Relaxed surfaces of MnCu3Ta2Rb6Se4S8 (Fddd)

Miller indices refer to the conventional cell with roughly a = 16.9 Å, b = 13.7 Å, c = 24.0 Å. A slab's termination, or an adsorbate's site, needn't be the most stable one. Unless it was free, the lattice is the bulk crystal's, which may come from another functional.

A (001) slab (6 Cu, 2 Mn, 12 Rb, 16 S, 8 Se and 4 Ta atoms, net moment 4 μB), relaxed in r2SCAN:
48
Lattice="10.8784 0 0 -2.2979 10.6329 0 0 0 25.345" pbc="T T F"
Rb 7.009 0.874 8.108
Rb 2.721 4.443 8.108
Rb -1.723 7.975 8.156
S 10.581 0.723 8.368
S 3.507 1.062 8.381
S 6.223 4.254 8.381
S -0.852 4.594 8.368
Se 1.86 7.803 8.391
Se 5.571 8.147 8.391
Ta 1.597 0.904 9.629
Cu -0.574 2.658 9.65
Ta 8.133 4.412 9.629
Cu 5.944 6.17 9.699
Mn 3.716 7.975 9.685
Cu 1.488 9.779 9.699
S 8.35 2.539 10.921
S 1.379 2.777 10.921
Se 3.943 6.13 11.016
S 7.912 6.271 10.951
S -0.481 9.678 10.951
Se 3.489 9.82 11.016
Rb 4.865 2.658 11.317
Rb 0.466 6.261 11.439
Rb 6.965 9.688 11.439
Rb 1.615 0.945 13.906
Rb 8.114 4.372 13.906
Rb 3.716 7.975 14.029
Se 5.092 0.813 14.329
Se 4.638 4.503 14.329
S 9.061 0.955 14.394
S 0.668 4.362 14.394
S 7.201 7.855 14.424
S 0.23 8.094 14.424
Cu 7.093 0.854 15.646
Cu 2.637 4.463 15.646
Mn 4.865 2.658 15.66
Ta 0.448 6.221 15.716
Cu -1.723 7.975 15.696
Ta 6.984 9.729 15.716
Se 3.009 2.486 16.954
Se 6.72 2.83 16.954
S 9.432 6.039 16.977
S 2.358 6.378 16.964
S 5.074 9.571 16.964
S -2.001 9.91 16.977
Rb -0.574 2.658 17.189
Rb 5.86 6.19 17.237
Rb 1.572 9.759 17.237

A (011) slab (12 Cu, 4 Mn, 24 Rb, 32 S, 16 Se and 8 Ta atoms, net moment 8 μB), relaxed in r2SCAN:
96
Lattice="13.7895 0 0 0 16.9314 0 0 0 26.1501" pbc="T T F"
Rb 9.909 0.923 8.242
Rb 9.885 6.464 8.155
Rb 2.99 10.467 8.155
Rb 3.014 16.009 8.242
S 6.166 0.78 8.338
Rb 3.013 4.677 8.313
Se 13.154 4.945 8.294
S 6.187 6.343 8.343
S 13.082 10.589 8.343
Se 6.26 11.986 8.294
Rb 9.908 12.254 8.313
S 13.061 16.151 8.338
S 1.649 1.906 9.519
S 8.54 3.646 9.547
S 1.645 13.285 9.547
S 8.544 15.026 9.519
Se 1.682 7.614 9.568
Se 8.577 9.317 9.568
Cu 13.697 3.405 10.042
Cu 6.802 13.527 10.042
Ta 13.645 0.591 10.06
Cu 6.764 2.196 10.094
Ta 6.768 4.991 10.084
Mn 13.708 6.261 10.061
Cu 6.777 7.796 10.065
Cu 13.672 9.136 10.065
Mn 6.813 10.67 10.061
Ta 13.663 11.94 10.084
Cu 13.659 14.735 10.094
Ta 6.751 16.34 10.06
S 11.934 1.99 10.663
S 5.044 3.632 10.732
Se 11.946 7.584 10.664
Se 5.052 9.347 10.664
S 11.939 13.3 10.732
S 5.039 14.941 10.663
S 7.294 0.74 11.834
Se 0.502 4.915 11.81
S 7.333 6.353 11.831
S 0.438 10.578 11.831
Se 7.397 12.017 11.81
S 0.399 16.191 11.834
Rb 10.534 4.81 12.211
Rb 3.639 12.122 12.211
Rb 3.57 0.767 12.274
Rb 3.714 6.453 12.286
Rb 10.609 10.479 12.286
Rb 10.465 16.165 12.274
Rb 13.46 2.013 13.864
Rb 6.64 3.656 13.939
Rb 13.604 7.699 13.876
Rb 6.709 9.233 13.876
Rb 13.535 13.276 13.939
Rb 6.565 14.918 13.864
S 9.841 2.113 14.319
Se 2.882 3.551 14.34
S 9.88 7.725 14.316
S 2.986 9.206 14.316
Se 9.777 13.38 14.34
S 2.946 14.819 14.319
S 12.13 4.834 15.418
S 5.235 12.097 15.418
Se 5.228 0.882 15.486
S 5.24 6.475 15.487
S 12.135 10.456 15.487
Se 12.122 16.05 15.486
Cu 10.397 0.67 16.085
Mn 3.466 2.205 16.089
Ta 10.406 3.475 16.066
Cu 3.477 5.061 16.108
Cu 10.41 6.269 16.056
Ta 3.529 7.874 16.09
Ta 10.423 9.057 16.09
Cu 3.515 10.662 16.056
Cu 10.372 11.87 16.108
Ta 3.511 13.457 16.066
Mn 10.361 14.727 16.089
Cu 3.502 16.261 16.085
Se 1.702 0.851 16.582
S 8.634 4.819 16.603
S 1.736 6.56 16.631
S 8.631 10.372 16.631
S 1.74 12.112 16.603
Se 8.597 16.08 16.582
S 10.987 2.123 17.807
Rb 0.372 3.789 17.837
S 11.008 7.685 17.812
S 4.113 9.246 17.812
Rb 7.266 13.143 17.837
S 4.092 14.808 17.807
Se 4.02 3.521 17.856
Rb 7.265 7.543 17.908
Rb 0.37 9.388 17.908
Se 10.914 13.411 17.856
Rb 7.289 2.001 17.996
Rb 0.394 14.93 17.996

A (012) slab (18 Cu, 6 Mn, 36 Rb, 48 S, 24 Se and 12 Ta atoms, net moment 12 μB), relaxed in r2SCAN with the first 60 atoms held:
144
Lattice="16.9314 0 0 8.4657 18.1704 0 0 0 30.8426" pbc="T T F"
S 9.142 9.927 12.463
S 14.734 9.9 12.462
Se 20.384 9.886 12.454
Rb 16.269 17.692 13.022
Rb 21.827 17.75 12.97
Rb 10.582 17.783 13.067
Rb 14.815 13.42 13.272
Rb 9.128 13.512 13.317
Rb 20.502 13.453 13.369
S 2.197 3.134 13.877
S 7.789 3.106 13.876
Se 13.479 3.147 13.886
S 6.43 7.941 14.179
S 12.022 7.938 14.206
Se 17.712 7.934 14.165
Cu 4.983 9.775 14.295
Ta 7.791 9.775 14.295
Cu 10.582 9.775 14.295
Ta 13.374 9.775 14.295
Cu 16.182 9.775 14.295
Mn 19.048 9.775 14.295
S 6.43 11.609 14.412
S 12.022 11.612 14.384
Se 17.712 11.616 14.426
S 7.789 16.444 14.714
Se 13.479 16.403 14.705
S 19.129 16.416 14.713
Rb 3.57 6.097 15.222
Rb 9.128 6.038 15.274
Rb 14.815 6.13 15.319
Rb 10.582 1.767 15.524
Rb 4.895 1.8 15.621
Rb 16.269 1.858 15.569
S 9.142 9.623 16.128
S 14.734 9.65 16.129
Se 20.384 9.664 16.137
S 10.501 14.457 16.431
Se 16.151 14.451 16.417
S 21.841 14.455 16.458
Ta 9.141 16.292 16.547
Cu 11.949 16.292 16.547
Mn 14.815 16.292 16.547
Cu 17.681 16.292 16.547
Ta 20.489 16.292 16.547
Cu 23.281 16.292 16.547
S 21.841 18.129 16.636
S 10.501 18.126 16.663
Se 16.151 18.132 16.678
Se 11.918 4.749 16.957
S 6.268 4.763 16.965
S 17.608 4.79 16.966
Rb 7.803 12.555 17.525
Rb 13.361 12.613 17.474
Rb 19.048 12.646 17.571
Rb 6.349 8.283 17.775
Rb 17.594 8.375 17.821
Rb 12.036 8.316 17.872
S 7.789 16.139 18.38
Se 13.479 16.18 18.389
S 19.129 16.167 18.381
Se 11.949 15.081 8.1
S 17.671 15.12 8.061
S 23.255 15.12 8.065
Rb 14.911 0.283 8.878
Rb 9.357 0.292 8.989
Rb 3.759 0.293 9.068
S 14.889 13.136 9.771
S 20.498 13.117 9.794
Se 9.263 13.163 9.775
Ta 16.281 14.961 9.831
Ta 21.863 14.961 9.839
Cu 7.737 15.017 9.884
Mn 10.606 15 9.884
Cu 13.473 15.005 9.927
Cu 19.072 14.973 9.892
S 14.961 16.824 9.993
S 20.531 16.814 9.982
Se 9.284 16.858 10.01
S 2.198 3.292 10.208
S 7.767 3.297 10.207
Se 13.472 3.348 10.196
Rb 12.095 11.593 10.808
Rb 17.687 11.523 10.851
Rb 6.388 11.568 10.899
Rb 19.015 6.686 11.195
Rb 7.633 6.699 11.302
Rb 13.237 6.675 11.372
S 17.603 14.808 11.709
S 23.194 14.841 11.714
Se 11.938 14.903 11.773
Se 16.142 1.407 11.95
S 4.914 1.393 12.038
S 10.518 1.407 11.989
Ta 3.554 3.224 12.039
Ta 9.132 3.222 12.029
Cu 11.948 3.249 12.037
Mn 14.808 3.249 12.028
Cu 17.682 3.235 12.03
Cu 6.346 3.222 12.051
S 4.892 5.079 12.149
S 10.458 5.084 12.159
Se 16.151 5.092 12.181
S 3.573 2.818 18.694
Se 9.247 2.804 18.662
S 14.939 2.812 18.684
Mn 10.589 4.647 18.814
Cu 13.449 4.647 18.805
Ta 4.912 4.673 18.804
Cu 7.715 4.661 18.813
Ta 16.265 4.675 18.814
Cu 19.052 4.675 18.791
S 3.552 6.503 18.805
Se 9.255 6.489 18.893
S 14.88 6.49 18.853
S 10.669 11.226 19.129
Se 21.925 11.163 19.069
S 16.26 11.259 19.133
Rb 0.833 1.197 19.54
Rb 12.16 1.221 19.471
Rb 6.382 1.211 19.648
Rb 10.543 14.498 19.944
Rb 16.176 14.543 19.991
Rb 21.768 14.474 20.035
Se 11.925 4.549 20.647
S 6.268 4.604 20.635
S 17.63 4.599 20.636
Se 7.648 9.208 20.832
S 18.902 9.242 20.849
S 13.332 9.252 20.86
Cu 20.39 11.062 20.916
Cu 9.194 11.05 20.958
Mn 6.325 11.067 20.958
Ta 12 11.106 21.004
Cu 14.791 11.094 20.951
Ta 17.582 11.106 21.011
S 13.365 12.95 21.048
Se 7.668 12.904 21.067
S 18.974 12.931 21.072
Rb 4.706 7.603 21.775
Rb 16.04 7.604 21.853
Rb 10.486 7.614 21.964
Se 21.914 10.986 22.742
S 10.608 10.947 22.778
S 16.191 10.947 22.782

A (013) slab (18 Cu, 6 Mn, 36 Rb, 48 S, 24 Se and 12 Ta atoms, net moment 12 μB), relaxed in r2SCAN:
144
Lattice="16.9314 0 0 0 23.7386 0 0 0 26.369" pbc="T T F"
Se 4.999 9.343 8.042
S 10.615 9.37 8.037
S 16.185 9.381 8.022
Se 3.467 21.212 8.042
S 9.213 21.25 8.022
S 14.782 21.239 8.037
S 2.04 7.097 9.302
S 13.363 7.071 9.342
S 12.034 18.94 9.342
S 6.426 18.967 9.302
Se 7.661 7.124 9.351
Se 0.805 18.993 9.351
Rb 14.883 0.525 9.533
Rb 10.514 12.394 9.533
Rb 9.349 0.515 9.683
Ta 0.648 8.872 9.721
Rb 16.048 12.384 9.683
Ta 7.817 20.741 9.721
Rb 3.745 0.482 9.781
Cu 3.455 8.902 9.798
Mn 6.331 8.917 9.787
Cu 9.196 8.916 9.801
Ta 12 8.867 9.75
Cu 14.788 8.871 9.788
Rb 4.72 12.351 9.781
Cu 10.609 20.74 9.788
Ta 13.397 20.737 9.75
Mn 2.135 20.786 9.787
Cu 5.01 20.771 9.798
Cu 16.201 20.785 9.801
Rb 4.821 5.394 10.028
Rb 3.645 17.263 10.028
Rb 10.525 5.336 10.106
Rb 16.158 5.294 10.06
Rb 9.239 17.164 10.06
Rb 14.872 17.205 10.106
S 1.964 10.668 10.261
Se 7.663 10.705 10.308
S 13.332 10.655 10.282
S 6.502 22.537 10.261
S 12.065 22.524 10.282
Se 0.803 22.575 10.308
S 2.19 3.303 11.361
S 7.78 3.3 11.356
Se 13.457 3.357 11.355
S 0.685 15.169 11.356
S 6.275 15.172 11.361
Se 11.94 15.227 11.355
S 16.258 8.36 11.531
S 9.139 20.229 11.531
S 10.662 8.394 11.558
Se 4.982 8.501 11.608
S 14.735 20.263 11.558
Se 3.484 20.37 11.608
Se 16.136 1.186 12.79
Rb 2.092 6.811 12.821
Se 9.261 13.055 12.79
Rb 6.374 18.68 12.821
S 4.902 1.174 12.905
S 10.484 1.178 12.872
Rb 13.388 6.87 12.931
Rb 7.801 6.98 12.917
S 3.564 13.043 12.905
S 14.913 13.047 12.872
Rb 12.01 18.74 12.931
Rb 0.665 18.85 12.917
Cu 0.737 2.986 13.184
Ta 3.543 2.986 13.184
Cu 6.34 2.986 13.184
Ta 9.121 2.986 13.184
Cu 11.935 2.986 13.184
Mn 14.789 2.986 13.184
Cu 2.125 14.855 13.184
Ta 4.922 14.855 13.184
Cu 7.729 14.855 13.184
Mn 10.609 14.855 13.184
Cu 13.462 14.855 13.184
Ta 16.276 14.855 13.184
Rb 12.01 10.97 13.438
Rb 13.388 22.839 13.438
S 4.902 4.797 13.464
S 10.484 4.793 13.497
Rb 0.665 10.86 13.452
Rb 6.374 11.029 13.548
S 3.564 16.667 13.464
S 14.913 16.662 13.497
Rb 7.801 22.729 13.452
Rb 2.092 22.899 13.548
Se 16.136 4.785 13.579
Se 9.261 16.654 13.579
Se 3.484 9.339 14.761
S 14.735 9.447 14.811
S 9.139 9.48 14.838
Se 4.982 21.209 14.761
S 10.662 21.316 14.811
S 16.258 21.35 14.838
Se 13.457 2.614 15.014
S 2.19 2.669 15.008
S 7.78 2.671 15.013
S 0.685 14.54 15.013
S 6.275 14.538 15.008
Se 11.94 14.483 15.014
Se 0.803 7.135 16.061
S 6.502 7.172 16.108
S 12.065 7.186 16.087
S 1.964 19.042 16.108
Se 7.663 19.004 16.061
S 13.332 19.055 16.087
Rb 4.821 0.577 16.341
Rb 10.525 0.635 16.263
Rb 16.158 0.677 16.309
Rb 3.645 12.446 16.341
Rb 9.239 12.546 16.309
Rb 14.872 12.504 16.263
Rb 3.745 5.49 16.588
Mn 2.135 8.924 16.582
Cu 5.01 8.938 16.571
Cu 16.201 8.925 16.568
Ta 7.817 8.969 16.648
Cu 10.609 8.97 16.581
Ta 13.397 8.973 16.619
Rb 4.72 17.359 16.588
Ta 0.648 20.838 16.648
Cu 3.455 20.808 16.571
Mn 6.331 20.793 16.582
Cu 9.196 20.794 16.568
Ta 12 20.842 16.619
Cu 14.788 20.839 16.581
Rb 9.349 5.456 16.686
Rb 16.048 17.326 16.686
Rb 14.883 5.446 16.836
Rb 10.514 17.315 16.836
Se 0.805 10.717 17.018
S 12.034 10.77 17.027
Se 7.661 22.586 17.018
S 13.363 22.639 17.027
S 6.426 10.743 17.067
S 2.04 22.612 17.067
Se 3.467 8.498 18.327
S 9.213 8.46 18.347
S 14.782 8.47 18.332
S 10.615 20.34 18.332
S 16.185 20.329 18.347
Se 4.999 20.367 18.327
